Relaxed structures: CaAg2Se2

In CaAg2Se2, one Ca atom in 6 was replaced by Sr, In or Bi. All runs used one cell of 30 atoms, in which the atoms and the lattice relaxed.

Sr substituting for Ca in CaAg2Se2 (P-3m1), 1 in 6, relaxed in r2SCAN (VASP):
{"group": "P-31m", "cell": {"a": 7.541, "c": 14.295}, "sites": [["Ag", "6k", 0, 0.3268, 0.1956], ["Ag", "6k", 0, 0.335, 0.6919], ["Ca", "1b", 0, 0, 0.5], ["Ca", "2c", "1/3", "2/3", 0], ["Ca", "2d", "1/3", "2/3", 0.5], ["Se", "6k", 0, 0.3326, 0.3878], ["Se", "6k", 0, 0.3424, 0.8838], ["Sr", "1a", 0, 0, 0]]}

Sr substituting for Ca in CaAg2Se2 (P-3m1), 1 in 6, relaxed in PBEsol (VASP):
{"group": "P-31m", "cell": {"a": 7.458, "c": 13.987}, "sites": [["Ag", "6k", 0, 0.3269, 0.1932], ["Ag", "6k", 0, 0.3344, 0.6892], ["Ca", "1b", 0, 0, 0.5], ["Ca", "2c", "1/3", "2/3", 0], ["Ca", "2d", "1/3", "2/3", 0.5], ["Se", "6k", 0, 0.3327, 0.387], ["Se", "6k", 0, 0.342, 0.8827], ["Sr", "1a", 0, 0, 0]]}

In substituting for Ca in CaAg2Se2 (P-3m1), 1 in 6, relaxed in r2SCAN (VASP):
{"group": "P-31m", "cell": {"a": 7.502, "c": 14.276}, "sites": [["Ag", "6k", 0, 0.3306, 0.6948], ["Ag", "6k", 0, 0.3388, 0.1949], ["Ca", "1b", 0, 0, 0.5], ["Ca", "2c", "1/3", "2/3", 0], ["Ca", "2d", "1/3", "2/3", 0.5], ["In", "1a", 0, 0, 0], ["Se", "6k", 0, 0.3304, 0.8872], ["Se", "6k", 0, 0.334, 0.3872]]}

In substituting for Ca in CaAg2Se2 (P-3m1), 1 in 6, relaxed in PBEsol (VASP):
{"group": "P-31m", "cell": {"a": 7.423, "c": 13.977}, "sites": [["Ag", "6k", 0, 0.3302, 0.6924], ["Ag", "6k", 0, 0.3397, 0.1932], ["Ca", "1b", 0, 0, 0.5], ["Ca", "2c", "1/3", "2/3", 0], ["Ca", "2d", "1/3", "2/3", 0.5], ["In", "1a", 0, 0, 0], ["Se", "6k", 0, 0.3296, 0.8863], ["Se", "6k", 0, 0.3344, 0.3864]]}

Bi substituting for Ca in CaAg2Se2 (P-3m1), 1 in 6, relaxed in r2SCAN (VASP):
{"group": "P-31m", "cell": {"a": 7.516, "c": 14.397}, "sites": [["Ag", "6k", 0, 0.3319, 0.1985], ["Ag", "6k", 0, 0.3351, 0.6929], ["Bi", "1a", 0, 0, 0], ["Ca", "1b", 0, 0, 0.5], ["Ca", "2c", "1/3", "2/3", 0], ["Ca", "2d", "1/3", "2/3", 0.5], ["Se", "6k", 0, 0.333, 0.3881], ["Se", "6k", 0, 0.3344, 0.8862]]}

Bi substituting for Ca in CaAg2Se2 (P-3m1), 1 in 6, relaxed in PBEsol (VASP):
{"group": "P-31m", "cell": {"a": 7.439, "c": 14.08}, "sites": [["Ag", "6k", 0, 0.3314, 0.1963], ["Ag", "6k", 0, 0.3346, 0.6904], ["Bi", "1a", 0, 0, 0], ["Ca", "1b", 0, 0, 0.5], ["Ca", "2c", "1/3", "2/3", 0], ["Ca", "2d", "1/3", "2/3", 0.5], ["Se", "6k", 0, 0.3333, 0.3873], ["Se", "6k", 0, 0.335, 0.8849]]}
